Relaxed structures from a DFT study of interstitial B at the coherent twin boundary on (111) in Ru (Fm-3m)

They can include metastable forms and reference structures, such as a clean host or a free molecule. Learned potentials proposed many of the starting structures, and made any amorphous part.

A guest at one site (BRu192), relaxed in r2SCAN:
193
Lattice="8.0305 -4.6364 0 0 9.2729 0 0 0 34.8831" pbc="T T T"
Ru 6.691 -2.319 0.029
Ru 2.677 -0.001 0.028
Ru 5.354 0 0.027
Ru 1.338 2.318 0.028
Ru 4.016 2.318 0.029
Ru 6.692 2.317 0.027
Ru -0.001 4.636 0.027
Ru 2.677 4.636 0.027
Ru 5.353 4.636 0.027
Ru 1.338 6.953 0.029
Ru 4.015 6.953 0.027
Ru -0.001 9.272 0.028
Ru 1.338 -0.774 2.216
Ru 4.013 -0.772 2.207
Ru 6.691 -0.772 2.214
Ru 0 1.545 2.216
Ru 2.677 1.545 2.216
Ru 5.355 1.545 2.214
Ru 1.338 3.86 2.207
Ru 4.016 3.864 2.214
Ru 6.694 3.865 2.207
Ru -0.001 6.18 2.214
Ru 2.677 6.18 2.214
Ru 5.352 6.182 2.214
Ru 6.692 -3.863 4.377
Ru 5.352 -1.545 4.382
Ru 8.029 -1.546 4.377
Ru 1.338 0.772 4.382
Ru 4.016 0.774 4.377
Ru 6.692 0.772 4.384
Ru 2.678 3.09 4.377
Ru 5.355 3.091 4.382
Ru 1.338 5.407 4.382
Ru 4.015 5.409 4.384
Ru 0.001 7.726 4.377
Ru 2.676 7.726 4.377
Ru 4.02 -2.319 6.605
Ru 6.679 -2.311 6.565
Ru 2.693 -0.01 6.59
Ru 5.357 -0.005 6.605
Ru 1.338 2.336 6.59
Ru 4.028 2.325 6.565
Ru 6.687 2.317 6.605
Ru 0.002 4.641 6.605
Ru 2.674 4.641 6.605
Ru 5.351 4.631 6.605
Ru 8.014 4.627 6.59
Ru 1.338 6.939 6.565
Ru 7.971 -3.057 8.693
Ru 4.022 -0.777 8.747
Ru 2.736 1.579 8.693
Ru 1.338 3.871 8.747
Ru 6.685 3.859 8.747
Ru 1.338 8.431 8.693
Ru 5.36 -3.086 8.756
Ru 6.69 -0.782 8.756
Ru 5.347 1.55 8.756
Ru 4.017 3.855 8.756
Ru 0.008 6.184 8.756
Ru 2.669 6.184 8.756
B 1.338 0.772 9.971
Ru 4.026 -2.323 10.886
Ru 6.668 -2.305 10.925
Ru 5.362 -0.008 10.886
Ru 4.039 2.332 10.925
Ru 6.681 2.314 10.886
Ru 0.002 4.647 10.886
Ru 2.675 4.647 10.886
Ru 5.345 4.629 10.886
Ru 1.338 6.926 10.925
Ru 2.808 -0.076 11.036
Ru 1.338 2.469 11.036
Ru 7.899 4.56 11.036
Ru 6.688 -3.844 13.148
Ru 5.368 -1.555 13.145
Ru 8.011 -1.553 13.148
Ru 4.019 0.793 13.148
Ru 2.696 3.084 13.148
Ru 5.339 3.082 13.145
Ru 1.338 5.426 13.145
Ru 0.016 7.713 13.148
Ru 2.661 7.713 13.148
Ru 1.338 0.772 13.172
Ru 6.692 0.772 13.152
Ru 4.015 5.409 13.152
Ru 8.027 -3.09 15.313
Ru 4.013 -0.772 15.316
Ru 6.679 -0.765 15.319
Ru 2.68 1.547 15.313
Ru 8.029 1.53 15.319
Ru 5.367 1.551 15.319
Ru 1.338 3.861 15.316
Ru 4.028 3.872 15.319
Ru 6.694 3.864 15.316
Ru 2.678 6.166 15.319
Ru 5.34 6.188 15.319
Ru 1.338 8.496 15.313
Ru 4.016 -2.318 17.501
Ru 6.693 -2.32 17.505
Ru 2.677 -0.001 17.501
Ru 5.353 -0.002 17.501
Ru 1.338 2.318 17.501
Ru 4.014 2.317 17.505
Ru 6.691 2.319 17.501
Ru 0.001 4.636 17.501
Ru 2.676 4.636 17.501
Ru 5.354 4.635 17.501
Ru 1.338 6.955 17.505
Ru 0 9.272 17.501
Ru 6.692 -3.864 19.687
Ru 2.676 -1.546 19.687
Ru 5.353 -1.546 19.69
Ru 1.338 0.772 19.687
Ru 4.015 0.772 19.687
Ru 6.692 0.772 19.692
Ru 0 3.09 19.687
Ru 2.677 3.09 19.687
Ru 5.354 3.091 19.69
Ru 1.338 5.408 19.69
Ru 4.015 5.409 19.692
Ru 0 7.727 19.687
Ru 5.354 -3.092 21.85
Ru 6.692 -0.774 21.85
Ru 5.353 1.545 21.85
Ru 4.015 3.863 21.85
Ru 0 6.182 21.85
Ru 2.677 6.182 21.85
Ru 1.338 -0.773 21.854
Ru 4.015 -0.773 21.852
Ru 0 1.545 21.854
Ru 2.677 1.545 21.854
Ru 1.338 3.863 21.852
Ru 6.692 3.863 21.852
Ru 4.015 -2.319 24.073
Ru 6.692 -2.319 24.073
Ru 0 -0.001 24.072
Ru 2.677 -0.001 24.072
Ru 5.354 -0.001 24.073
Ru 1.338 2.318 24.072
Ru 4.015 2.317 24.073
Ru 6.692 2.318 24.073
Ru 0 4.636 24.073
Ru 2.677 4.636 24.073
Ru 5.353 4.636 24.073
Ru 1.338 6.955 24.073
Ru 6.692 -3.864 26.207
Ru 2.677 -1.546 26.207
Ru 5.353 -1.546 26.206
Ru 1.338 0.772 26.207
Ru 4.015 0.772 26.207
Ru 6.692 0.772 26.206
Ru 0 3.09 26.207
Ru 2.677 3.09 26.207
Ru 5.354 3.091 26.206
Ru 1.338 5.408 26.206
Ru 4.015 5.409 26.206
Ru 0 7.727 26.207
Ru 4.015 -2.319 28.341
Ru 6.692 -2.319 28.341
Ru 0 -0.001 28.34
Ru 2.677 -0.001 28.34
Ru 5.353 -0.001 28.341
Ru 1.338 2.318 28.34
Ru 4.015 2.318 28.341
Ru 6.692 2.318 28.341
Ru 0 4.636 28.341
Ru 2.677 4.636 28.341
Ru 5.354 4.636 28.341
Ru 1.338 6.954 28.341
Ru 1.338 -0.773 30.561
Ru 4.016 -0.774 30.562
Ru 6.692 -0.773 30.562
Ru 0 1.545 30.561
Ru 2.677 1.545 30.561
Ru 5.354 1.545 30.562
Ru 1.338 3.864 30.562
Ru 4.015 3.863 30.562
Ru 6.692 3.863 30.562
Ru -0.001 6.181 30.562
Ru 2.677 6.181 30.562
Ru 5.353 6.181 30.562
Ru 6.693 -3.864 32.725
Ru 2.676 -1.545 32.725
Ru 5.354 -1.546 32.724
Ru 1.338 0.772 32.722
Ru 4.014 0.772 32.725
Ru 6.692 0.772 32.723
Ru 0 3.089 32.725
Ru 2.676 3.089 32.725
Ru 5.353 3.09 32.724
Ru 1.338 5.409 32.724
Ru 4.015 5.409 32.723
Ru 0.001 7.728 32.725

A guest at one site (BRu192), relaxed in r2SCAN:
193
Lattice="8.0305 -4.6364 0 0 9.2729 0 0 0 34.8831" pbc="T T T"
Ru 4.007 -2.313 0.02
Ru 6.692 -2.318 0.021
Ru 0.001 0 0.025
Ru 2.686 0.004 0.02
Ru 5.353 -0.01 0.02
Ru 1.347 2.323 0.02
Ru 4.014 2.317 0.021
Ru 6.692 2.316 0.025
Ru 0 4.626 0.02
Ru 2.668 4.64 0.02
Ru 5.352 4.637 0.025
Ru 1.339 6.954 0.021
Ru 1.341 -0.754 2.213
Ru 4.015 -0.773 2.217
Ru 6.692 -0.763 2.209
Ru 0.018 1.537 2.213
Ru 2.668 1.54 2.209
Ru 5.369 1.533 2.213
Ru 8.015 1.533 2.213
Ru 1.338 3.863 2.217
Ru 4.013 3.883 2.213
Ru 6.692 3.863 2.189
Ru 2.686 6.176 2.209
Ru 5.335 6.174 2.213
Ru 6.692 -3.746 4.312
Ru 5.251 3.031 4.312
Ru 0.102 7.668 4.312
Ru 5.357 -1.543 4.401
Ru 8.027 -1.543 4.401
Ru 1.355 0.782 4.386
Ru 4.011 0.773 4.401
Ru 6.692 0.752 4.386
Ru 2.675 3.086 4.401
Ru 1.343 5.41 4.401
Ru 3.998 5.419 4.386
Ru 2.678 7.723 4.401
B 6.692 3.863 5.497
Ru 6.692 -2.296 6.64
Ru 2.67 0.009 6.622
Ru 5.365 0.001 6.622
Ru 8.018 0.001 6.622
Ru 1.343 2.307 6.622
Ru 3.995 2.306 6.64
Ru 2.683 4.646 6.622
Ru 1.358 6.943 6.64
Ru 4.01 6.943 6.622
Ru 0.104 0.06 6.7
Ru 6.692 2.197 6.7
Ru 5.249 4.696 6.7
Ru 5.356 -3.079 8.781
Ru 8.028 -3.079 8.781
Ru 4.015 -0.773 8.775
Ru 6.692 -0.773 8.783
Ru 2.677 1.545 8.783
Ru 5.342 1.541 8.781
Ru 1.338 3.863 8.775
Ru 4.006 3.855 8.781
Ru 6.692 3.863 8.795
Ru 0.012 6.178 8.781
Ru 2.677 6.182 8.783
Ru 1.348 8.492 8.781
Ru 6.692 -2.317 10.94
Ru 2.676 0.001 10.909
Ru 5.355 -0.001 10.909
Ru 8.028 -0.001 10.909
Ru 1.339 2.316 10.909
Ru 4.013 2.317 10.94
Ru 6.692 2.319 10.92
Ru 2.677 4.638 10.909
Ru 5.354 4.635 10.92
Ru 8.029 4.635 10.92
Ru 1.34 6.953 10.94
Ru 4.014 6.953 10.909
Ru 6.692 -3.864 13.138
Ru 2.675 -1.545 13.14
Ru 5.354 -1.547 13.14
Ru 1.339 0.773 13.14
Ru 4.016 0.773 13.14
Ru 6.692 0.772 13.14
Ru 0 3.089 13.14
Ru 2.678 3.091 13.14
Ru 5.353 3.09 13.138
Ru 1.337 5.41 13.14
Ru 4.015 5.409 13.14
Ru 0 7.727 13.138
Ru 1.338 -0.771 15.302
Ru 4.015 -0.773 15.308
Ru 6.692 -0.774 15.301
Ru 0.002 1.544 15.302
Ru 2.677 1.545 15.301
Ru 5.355 1.544 15.302
Ru 8.029 1.544 15.302
Ru 1.338 3.863 15.308
Ru 4.015 3.865 15.302
Ru 6.692 3.863 15.308
Ru 2.676 6.182 15.301
Ru 5.352 6.181 15.302
Ru 4.015 -2.318 17.491
Ru 6.692 -2.319 17.491
Ru 2.677 -0.001 17.491
Ru 5.353 0 17.491
Ru 1.338 2.318 17.491
Ru 4.015 2.318 17.491
Ru 6.692 2.319 17.491
Ru 0.001 4.636 17.491
Ru 2.676 4.635 17.491
Ru 5.354 4.636 17.491
Ru 8.03 4.636 17.491
Ru 1.338 6.954 17.491
Ru 6.692 -3.863 19.678
Ru 2.676 -1.546 19.678
Ru 5.354 -1.546 19.678
Ru 1.338 0.772 19.679
Ru 4.015 0.773 19.678
Ru 6.692 0.772 19.679
Ru -0.001 3.09 19.678
Ru 2.677 3.09 19.678
Ru 5.353 3.09 19.678
Ru 1.338 5.409 19.678
Ru 4.015 5.409 19.679
Ru 0 7.727 19.678
Ru 5.354 -3.091 21.841
Ru 1.338 -0.773 21.841
Ru 4.015 -0.773 21.842
Ru 6.692 -0.773 21.841
Ru 0 1.545 21.841
Ru 2.676 1.545 21.841
Ru 5.353 1.545 21.841
Ru 1.338 3.863 21.842
Ru 4.015 3.863 21.841
Ru 6.692 3.863 21.842
Ru 0 6.182 21.841
Ru 2.677 6.181 21.841
Ru 4.015 -2.318 24.064
Ru 6.692 -2.318 24.063
Ru 2.677 -0.001 24.064
Ru 5.353 -0.001 24.064
Ru 1.338 2.318 24.064
Ru 4.015 2.318 24.063
Ru 6.692 2.319 24.063
Ru 0 4.636 24.064
Ru 2.676 4.636 24.064
Ru 5.354 4.636 24.063
Ru 8.03 4.636 24.063
Ru 1.338 6.954 24.063
Ru 6.692 -3.864 26.198
Ru 2.677 -1.546 26.198
Ru 5.354 -1.546 26.198
Ru 1.338 0.772 26.198
Ru 4.015 0.773 26.198
Ru 6.692 0.773 26.198
Ru 0 3.091 26.198
Ru 2.677 3.09 26.198
Ru 5.353 3.09 26.198
Ru 1.338 5.409 26.198
Ru 4.015 5.409 26.198
Ru 0 7.727 26.198
Ru 4.015 -2.318 28.333
Ru 6.692 -2.318 28.332
Ru 2.677 0 28.333
Ru 5.353 -0.001 28.333
Ru 1.338 2.318 28.333
Ru 4.015 2.318 28.332
Ru 6.692 2.318 28.332
Ru 0 4.636 28.333
Ru 2.676 4.636 28.333
Ru 5.354 4.636 28.332
Ru 1.338 6.954 28.332
Ru -0.001 9.272 28.332
Ru 5.354 -3.092 30.556
Ru 1.338 -0.773 30.556
Ru 4.015 -0.773 30.552
Ru 6.692 -0.774 30.555
Ru 0 1.545 30.556
Ru 2.678 1.546 30.555
Ru 5.354 1.545 30.556
Ru 1.338 3.863 30.552
Ru 4.015 3.863 30.556
Ru 6.692 3.863 30.553
Ru 0 6.182 30.556
Ru 2.676 6.182 30.555
Ru 6.692 -3.864 32.719
Ru 5.354 -1.546 32.719
Ru 8.03 -1.546 32.719
Ru 1.338 0.772 32.715
Ru 4.015 0.773 32.719
Ru 6.692 0.773 32.715
Ru 2.678 3.09 32.719
Ru 5.354 3.091 32.719
Ru 1.338 5.41 32.719
Ru 4.016 5.408 32.715
Ru 0 7.727 32.719
Ru 2.676 7.727 32.719

A guest at one site (BRu192), relaxed in r2SCAN:
193
Lattice="8.0305 -4.6364 0 0 9.2729 0 0 0 34.8831" pbc="T T T"
Ru 4.02 -2.314 0.044
Ru 6.673 -2.307 0.022
Ru 5.353 -0.006 0.044
Ru 4.035 2.329 0.022
Ru 6.687 2.322 0.044
Ru 0.006 4.638 0.044
Ru 2.671 4.638 0.044
Ru 5.355 4.63 0.044
Ru 1.339 6.932 0.022
B 1.339 0.773 1.132
Ru 5.354 -3.087 2.225
Ru 4.035 -0.784 2.246
Ru 6.689 -0.775 2.225
Ru 5.353 1.549 2.225
Ru 1.339 3.886 2.246
Ru 4.019 3.861 2.225
Ru 6.673 3.852 2.246
Ru 0.004 6.18 2.225
Ru 2.673 6.18 2.225
Ru 7.929 -3.032 2.322
Ru 2.779 1.604 2.322
Ru 1.339 8.383 2.322
Ru 2.696 -1.539 4.414
Ru 5.342 -1.539 4.417
Ru 1.339 0.773 4.44
Ru 4.019 0.753 4.414
Ru 6.692 0.773 4.415
Ru 0.015 3.104 4.414
Ru 2.662 3.104 4.414
Ru 5.366 3.098 4.417
Ru 8.012 3.097 4.414
Ru 1.339 5.395 4.417
Ru 4.015 5.409 4.415
Ru 6.689 5.389 4.414
Ru 6.693 -2.319 6.642
Ru 0.002 0.001 6.637
Ru 2.675 0.001 6.637
Ru 5.366 -0.003 6.642
Ru 8.027 0.012 6.642
Ru 1.339 2.316 6.637
Ru 4.015 2.318 6.642
Ru 6.684 2.309 6.642
Ru 2.68 4.648 6.642
Ru 5.342 4.633 6.642
Ru 4.024 6.946 6.642
Ru 1.339 6.955 6.642
Ru 5.355 -3.091 8.775
Ru 1.339 -0.773 8.775
Ru 4.015 -0.773 8.776
Ru 6.693 -0.774 8.775
Ru 0 1.545 8.775
Ru 2.677 1.545 8.775
Ru 5.353 1.545 8.775
Ru 1.339 3.863 8.776
Ru 4.015 3.863 8.775
Ru 6.692 3.864 8.776
Ru 0.001 6.182 8.775
Ru 2.677 6.183 8.775
Ru 4.016 -2.317 10.908
Ru 6.692 -2.318 10.913
Ru 2.679 -0.001 10.909
Ru 5.353 -0.001 10.908
Ru 1.339 2.32 10.909
Ru 4.016 2.318 10.913
Ru 6.692 2.32 10.908
Ru 0.002 4.636 10.908
Ru 2.675 4.636 10.908
Ru 5.355 4.635 10.908
Ru 8.029 4.635 10.909
Ru 1.339 6.954 10.913
Ru 6.692 -3.863 13.132
Ru 5.355 -1.546 13.132
Ru 1.339 0.773 13.133
Ru 4.015 0.774 13.132
Ru 6.692 0.773 13.132
Ru -0.001 3.09 13.132
Ru 2.678 3.09 13.132
Ru 5.353 3.09 13.132
Ru 1.339 5.41 13.132
Ru 4.015 5.409 13.132
Ru 0.001 7.727 13.132
Ru 2.676 7.727 13.132
Ru 1.339 -0.772 15.295
Ru 4.015 -0.773 15.296
Ru 6.692 -0.772 15.295
Ru 0.001 1.545 15.295
Ru 2.676 1.545 15.295
Ru 5.355 1.545 15.295
Ru 1.339 3.864 15.296
Ru 4.015 3.864 15.295
Ru 6.692 3.863 15.296
Ru -0.001 6.181 15.295
Ru 2.678 6.181 15.295
Ru 5.353 6.181 15.295
Ru 4.015 -2.318 17.482
Ru 6.692 -2.318 17.482
Ru 0 0 17.482
Ru 2.677 0 17.482
Ru 5.354 0 17.482
Ru 1.339 2.318 17.482
Ru 4.015 2.318 17.482
Ru 6.692 2.318 17.482
Ru 0 4.636 17.482
Ru 2.677 4.636 17.482
Ru 5.354 4.636 17.482
Ru 1.339 6.954 17.482
Ru 6.692 -3.864 19.67
Ru 2.677 -1.546 19.67
Ru 5.354 -1.546 19.67
Ru 1.339 0.773 19.669
Ru 4.016 0.773 19.67
Ru 6.692 0.773 19.669
Ru 0 3.091 19.67
Ru 2.677 3.091 19.67
Ru 5.354 3.091 19.67
Ru 1.339 5.409 19.67
Ru 4.015 5.409 19.669
Ru 0 7.727 19.67
Ru 5.354 -3.091 21.833
Ru 1.339 -0.773 21.833
Ru 4.015 -0.773 21.832
Ru 6.692 -0.773 21.833
Ru 0 1.546 21.833
Ru 2.677 1.546 21.833
Ru 5.354 1.546 21.833
Ru 1.339 3.863 21.832
Ru 4.016 3.863 21.833
Ru 6.693 3.864 21.832
Ru 0.001 6.182 21.833
Ru 2.676 6.182 21.833
Ru 6.692 -2.318 24.054
Ru 0.002 0.001 24.054
Ru 2.676 0.001 24.054
Ru 5.354 0.001 24.055
Ru 1.339 2.316 24.054
Ru 4.016 2.318 24.054
Ru 6.693 2.317 24.055
Ru -0.001 4.636 24.055
Ru 2.678 4.636 24.055
Ru 5.353 4.637 24.055
Ru 1.339 6.954 24.054
Ru 4.015 6.954 24.055
Ru 6.693 -3.864 26.19
Ru 2.677 -1.545 26.19
Ru 5.353 -1.545 26.189
Ru 1.339 0.773 26.191
Ru 4.015 0.773 26.19
Ru 6.692 0.773 26.188
Ru 0 3.09 26.19
Ru 2.677 3.09 26.19
Ru 5.354 3.091 26.189
Ru 1.339 5.409 26.189
Ru 4.015 5.409 26.188
Ru 0.001 7.728 26.19
Ru 4.016 -2.316 28.325
Ru 6.693 -2.319 28.322
Ru 2.679 -0.001 28.326
Ru 5.352 -0.002 28.325
Ru 1.339 2.32 28.326
Ru 4.015 2.318 28.322
Ru 6.692 2.32 28.325
Ru 0.002 4.636 28.325
Ru 2.675 4.636 28.325
Ru 5.356 4.635 28.325
Ru 8.029 4.635 28.326
Ru 1.339 6.955 28.322
Ru 8.029 -3.09 30.548
Ru 4.015 -0.773 30.545
Ru 6.683 -0.767 30.544
Ru 2.679 1.546 30.548
Ru 5.364 1.55 30.544
Ru 1.339 3.863 30.545
Ru 4.024 3.87 30.544
Ru 6.693 3.864 30.545
Ru -0.001 6.171 30.544
Ru 2.678 6.171 30.544
Ru 5.344 6.186 30.544
Ru 1.339 8.498 30.548
Ru 6.691 -3.845 32.714
Ru 5.367 -1.553 32.71
Ru 8.014 -1.554 32.714
Ru 1.339 0.773 32.689
Ru 4.017 0.791 32.714
Ru 6.692 0.773 32.713
Ru 2.694 3.083 32.714
Ru 5.341 3.083 32.71
Ru 1.339 5.424 32.71
Ru 4.015 5.409 32.713
Ru 0.015 7.717 32.714
Ru 2.662 7.717 32.714
Ru 2.78 -0.06 34.828
Ru 1.339 2.438 34.828
Ru 7.927 4.577 34.828
